Relaxed structures: La2Sc2In2O

In La2Sc2In2O, every Sc atom was replaced by Ga, Y or Er. Each began in the structure of La2Sc2In2O, and the atoms and the lattice relaxed within its symmetry.

La2Sc2In2O (I4/mmm), relaxed in SG4 (VASP):
{"group": "I4/mmm", "cell": {"a": 4.506, "c": 16.498}, "sites": [["In", "4e", 0, 0, 0.3757], ["La", "4e", 0, 0, 0.1659], ["O", "2a", 0, 0, 0], ["Sc", "4c", 0, 0.5, 0]]}

La2Sc2In2O (I4/mmm), relaxed in HSEsol (our DFT code):
{"group": "I4/mmm", "cell": {"a": 4.503, "c": 16.674}, "sites": [["In", "4e", 0, 0, 0.3758], ["La", "4e", 0, 0, 0.1637], ["O", "2a", 0, 0, 0], ["Sc", "4c", 0, 0.5, 0]]}

La2Sc2In2O (I4/mmm), relaxed in HSE06 (our DFT code):
{"group": "I4/mmm", "cell": {"a": 4.546, "c": 16.865}, "sites": [["In", "4e", 0, 0, 0.3756], ["La", "4e", 0, 0, 0.1633], ["O", "2a", 0, 0, 0], ["Sc", "4c", 0, 0.5, 0]]}

La2Ga2In2O (I4/mmm), unstable to distortion according to a learned potential, relaxed in r2SCAN (VASP):
{"group": "I4/mmm", "cell": {"a": 4.772, "c": 15.28}, "sites": [["Ga", "4c", 0, 0.5, 0], ["In", "4e", 0, 0, 0.3852], ["La", "4e", 0, 0, 0.1494], ["O", "2a", 0, 0, 0]]}

La2Ga2In2O (I4/mmm), unstable to distortion according to a learned potential, relaxed in HSEsol (our DFT code):
{"group": "I4/mmm", "cell": {"a": 4.648, "c": 15.311}, "sites": [["Ga", "4c", 0, 0.5, 0], ["In", "4e", 0, 0, 0.3815], ["La", "4e", 0, 0, 0.1506], ["O", "2a", 0, 0, 0]]}

La2Ga2In2O (I4/mmm), unstable to distortion according to a learned potential, relaxed in HSE06 (our DFT code):
{"group": "I4/mmm", "cell": {"a": 4.721, "c": 15.439}, "sites": [["Ga", "4c", 0, 0.5, 0], ["In", "4e", 0, 0, 0.3815], ["La", "4e", 0, 0, 0.1495], ["O", "2a", 0, 0, 0]]}

La2Y2In2O (I4/mmm), relaxed in SG4 (VASP):
{"group": "I4/mmm", "cell": {"a": 4.693, "c": 16.797}, "sites": [["In", "4e", 0, 0, 0.369], ["La", "4e", 0, 0, 0.1693], ["O", "2a", 0, 0, 0], ["Y", "4c", 0, 0.5, 0]]}

La2Y2In2O (I4/mmm), relaxed in HSEsol (our DFT code):
{"group": "I4/mmm", "cell": {"a": 4.689, "c": 16.957}, "sites": [["In", "4e", 0, 0, 0.3688], ["La", "4e", 0, 0, 0.1684], ["O", "2a", 0, 0, 0], ["Y", "4c", 0, 0.5, 0]]}

La2Y2In2O (I4/mmm), relaxed in HSE06 (our DFT code):
{"group": "I4/mmm", "cell": {"a": 4.731, "c": 17.18}, "sites": [["In", "4e", 0, 0, 0.3688], ["La", "4e", 0, 0, 0.1683], ["O", "2a", 0, 0, 0], ["Y", "4c", 0, 0.5, 0]]}

La2Er2In2O (I4/mmm), spin-polarized, relaxed in r2SCAN (VASP):
{"group": "I4/mmm", "cell": {"a": 4.729, "c": 17.028}, "sites": [["Er", "4c", 0, 0.5, 0], ["In", "4e", 0, 0, 0.3694], ["La", "4e", 0, 0, 0.168], ["O", "2a", 0, 0, 0]]}

La2Er2In2O (I4/mmm), spin-polarized, relaxed in HSEsol (our DFT code):
{"group": "I4/mmm", "cell": {"a": 4.669, "c": 16.87}, "sites": [["Er", "4c", 0, 0.5, 0], ["In", "4e", 0, 0, 0.3698], ["La", "4e", 0, 0, 0.1674], ["O", "2a", 0, 0, 0]]}

La2Er2In2O (I4/mmm), spin-polarized, relaxed in HSE06 (our DFT code):
{"group": "I4/mmm", "cell": {"a": 4.717, "c": 17.088}, "sites": [["Er", "4c", 0, 0.5, 0], ["In", "4e", 0, 0, 0.3697], ["La", "4e", 0, 0, 0.1671], ["O", "2a", 0, 0, 0]]}

La2Y2In2O (I4/mmm), held on the lattice of La2Sc2In2O, relaxed in PBEsol (our DFT code):
{"group": "I4/mmm", "cell": {"a": 4.497, "c": 16.498}, "sites": [["In", "4e", 0, 0, 0.3685], ["La", "4e", 0, 0, 0.1737], ["O", "2a", 0, 0, 0], ["Y", "4c", 0, 0.5, 0]]}

La2Y2In2O (I4/mmm), held on the lattice of La2Sc2In2O, relaxed in HSEsol (our DFT code):
{"group": "I4/mmm", "cell": {"a": 4.503, "c": 16.674}, "sites": [["In", "4e", 0, 0, 0.3682], ["La", "4e", 0, 0, 0.1727], ["O", "2a", 0, 0, 0], ["Y", "4c", 0, 0.5, 0]]}

La2Y2In2O (I4/mmm), held on the lattice of La2Sc2In2O, relaxed in HSE06 (our DFT code):
{"group": "I4/mmm", "cell": {"a": 4.546, "c": 16.868}, "sites": [["In", "4e", 0, 0, 0.3681], ["La", "4e", 0, 0, 0.1725], ["O", "2a", 0, 0, 0], ["Y", "4c", 0, 0.5, 0]]}
